Relaxed surfaces of Pd3Zr7 (P4/mmm)

Miller indices refer to the conventional cell with roughly a = 3.3 Å, c = 18.4 Å. A slab's termination, or an adsorbate's site, needn't be the most stable one. Unless it was free, the lattice is the bulk crystal's, which may come from another functional.

A (001) slab (6 Pd and 14 Zr atoms), relaxed in RPBE:
20
Lattice="4.7454 0 0 0 4.7454 0 0 0 33.5851" pbc="T T F"
Pd 0 0 7.806
Zr 2.373 0 9.233
Zr 0 2.373 9.233
Zr 0 0 11.285
Zr 2.373 2.373 11.259
Pd 2.373 0 12.988
Pd 0 2.373 12.988
Zr 0 0 14.712
Zr 2.373 2.373 14.728
Zr 2.373 0 16.793
Zr 0 2.373 16.793
Zr 0 0 18.858
Zr 2.373 2.373 18.873
Pd 2.373 0 20.597
Pd 0 2.373 20.597
Zr 0 0 22.326
Zr 2.373 2.373 22.3
Zr 2.373 0 24.352
Zr 0 2.373 24.352
Pd 2.373 2.373 25.779

A (001) slab with CO added as an adsorbate (1 C, 1 O, 12 Pd and 28 Zr atoms), relaxed in RPBE with the first 22 atoms held:
42
Lattice="4.7454 4.7454 0 -4.7454 4.7454 0 0 0 33.5851" pbc="T T F"
Pd 0 0 6.556
Pd 0 4.745 6.556
Zr 0 2.373 7.983
Zr -2.373 4.745 7.983
Zr 2.373 4.745 7.983
Zr 0 7.118 7.983
Zr 0 0 10.035
Zr -2.373 2.373 10.009
Zr 2.373 2.373 10.009
Zr 0 4.745 10.035
Pd 0 2.373 11.738
Pd -2.373 4.745 11.738
Pd 2.373 4.745 11.738
Pd 0 7.118 11.738
Zr 0 0 13.462
Zr -2.373 2.373 13.478
Zr 2.373 2.373 13.478
Zr 0 4.745 13.462
Zr 0 2.373 15.543
Zr -2.373 4.745 15.543
Zr 2.373 4.745 15.543
Zr 0 7.118 15.543
Zr 0.013 0.013 17.622
Zr -2.363 2.383 17.646
Zr 2.359 2.359 17.636
Zr -0.018 4.727 17.635
Pd 2.374 4.725 19.257
Pd -0.021 7.119 19.257
Pd 0.018 2.348 19.437
Pd -2.397 4.764 19.437
Zr 2.392 2.392 21.075
Zr 4.699 4.699 21.121
Zr 0.066 4.811 21.135
Zr 2.361 7.106 21.054
Zr -0.025 2.386 23.115
Zr -2.359 4.721 23.115
Zr 2.341 4.788 23.319
Zr 0.043 7.086 23.319
C -0.038 4.708 23.388
O 0.522 5.267 24.542
Pd 2.308 2.308 24.574
Pd -2.245 2.5 24.662
